Relaxed surfaces of IrGa5Si3O15 (P21/m)

Miller indices refer to the conventional cell with roughly a = 7.7 Å, b = 6.0 Å, c = 12.0 Å, beta = 98.8°. A slab's termination, or an adsorbate's site, needn't be the most stable one. Unless it was free, the lattice is the bulk crystal's, which may come from another functional.

A (001) slab with H added as an adsorbate (Ga10HIr2O30Si6), relaxed in r2SCAN with the first 34 atoms held:
49
Lattice="6.0108 0 0 0 7.6958 0 0 0 26.6007" pbc="T T F"
O 3.135 6.538 5.97
O 5.882 6.538 5.97
Si 4.508 6.347 6.788
Ga 1.503 6.471 6.751
O 4.508 4.735 7.345
O 1.503 4.723 7.531
O 1.503 0.021 8.101
Ga 3.033 3.812 8.192
Ga 5.983 3.812 8.192
O 4.508 7.178 8.169
O 4.508 2.574 8.481
O 1.503 2.613 8.72
Ga 4.508 0.873 9.253
Si 1.503 1.057 9.276
O 3.138 4.721 9.945
O 5.878 4.721 9.945
O 0.144 0.932 10.211
O 2.861 0.932 10.211
Si 4.508 5.114 10.784
Ga 1.503 4.775 10.913
O 4.508 6.742 11.038
O 1.503 6.369 11.744
O 1.503 3.283 11.895
Ir 0 0 12.05
Ir 3.005 0 12.05
O 4.508 4.413 12.206
O 4.508 1.327 12.357
O 1.503 0.954 13.063
Ga 4.508 2.921 13.188
Si 1.503 2.582 13.316
O 3.15 6.764 13.89
O 5.866 6.764 13.89
O 0.133 2.975 14.156
O 2.873 2.975 14.156
Si 4.506 6.56 14.797
Ga 1.504 6.753 14.823
O 4.5 4.998 15.304
O 1.5 5.093 15.671
Ga 0.014 3.891 15.937
Ga 2.973 3.876 15.922
O 1.619 0.387 16.028
O 4.513 7.502 16.075
O 4.489 2.913 16.631
O 1.508 2.882 16.84
Ga 4.588 1.169 17.225
Si 1.426 1.301 17.294
O 0.126 1.039 18.2
O 2.859 1.024 18.231
H 2.865 1.456 19.097

A (001) slab with H added as an adsorbate (Ga10HIr2O30Si6), relaxed in r2SCAN with the first 34 atoms held:
49
Lattice="6.0108 0 0 0 7.6958 0 0 0 26.6007" pbc="T T F"
O 3.135 6.538 5.97
O 5.882 6.538 5.97
Si 4.508 6.347 6.788
Ga 1.503 6.471 6.751
O 4.508 4.735 7.345
O 1.503 4.723 7.531
O 1.503 0.021 8.101
Ga 3.033 3.812 8.192
Ga 5.983 3.812 8.192
O 4.508 7.178 8.169
O 4.508 2.574 8.481
O 1.503 2.613 8.72
Ga 4.508 0.873 9.253
Si 1.503 1.057 9.276
O 3.138 4.721 9.945
O 5.878 4.721 9.945
O 0.144 0.932 10.211
O 2.861 0.932 10.211
Si 4.508 5.114 10.784
Ga 1.503 4.775 10.913
O 4.508 6.742 11.038
O 1.503 6.369 11.744
O 1.503 3.283 11.895
Ir 0 0 12.05
Ir 3.005 0 12.05
O 4.508 4.413 12.206
O 4.508 1.327 12.357
O 1.503 0.954 13.063
Ga 4.508 2.921 13.188
Si 1.503 2.582 13.316
O 3.15 6.764 13.89
O 5.866 6.764 13.89
O 0.133 2.975 14.156
O 2.873 2.975 14.156
Ga 1.503 6.585 14.737
Si 4.508 6.59 14.851
O 4.508 5.027 15.371
O 1.504 5.006 15.762
Ga 0.009 3.789 15.953
Ga 2.998 3.79 15.953
O 4.511 7.629 16.043
O 1.511 7.583 16.421
O 1.504 2.603 16.581
O 4.509 2.876 16.639
H 1.531 6.793 16.991
Ga 4.509 1.159 17.42
Si 1.505 1.248 17.51
O 0.113 1.084 18.282
O 2.895 1.078 18.283

A (001) slab with H added as an adsorbate (Ga10HIr2O30Si6, net moment 1 μB), relaxed in r2SCAN with the first 34 atoms held:
49
Lattice="6.0108 0 0 0 7.6958 0 0 0 26.6007" pbc="T T F"
O 3.135 6.538 5.97
O 5.882 6.538 5.97
Si 4.508 6.347 6.788
Ga 1.503 6.471 6.751
O 4.508 4.735 7.345
O 1.503 4.723 7.531
O 1.503 0.021 8.101
Ga 3.033 3.812 8.192
Ga 5.983 3.812 8.192
O 4.508 7.178 8.169
O 4.508 2.574 8.481
O 1.503 2.613 8.72
Ga 4.508 0.873 9.253
Si 1.503 1.057 9.276
O 3.138 4.721 9.945
O 5.878 4.721 9.945
O 0.144 0.932 10.211
O 2.861 0.932 10.211
Si 4.508 5.114 10.784
Ga 1.503 4.775 10.913
O 4.508 6.742 11.038
O 1.503 6.369 11.744
O 1.503 3.283 11.895
Ir 0 0 12.05
Ir 3.005 0 12.05
O 4.508 4.413 12.206
O 4.508 1.327 12.357
O 1.503 0.954 13.063
Ga 4.508 2.921 13.188
Si 1.503 2.582 13.316
O 3.15 6.764 13.89
O 5.866 6.764 13.89
O 0.133 2.975 14.156
O 2.873 2.975 14.156
Si 4.513 6.618 14.855
Ga 1.5 6.795 14.956
O 4.557 5.107 15.413
O 1.468 5.132 15.659
O 4.494 0.059 15.926
O 1.493 0.599 15.868
Ga 0.038 3.887 15.939
O 4.552 2.984 16.629
Ga 3.02 4.192 16.65
O 1.478 2.979 16.845
Ga 4.524 1.248 17.338
Si 1.508 1.365 17.303
H 3.147 5.098 17.896
O 0.146 1.044 18.107
O 2.884 1.121 18.101
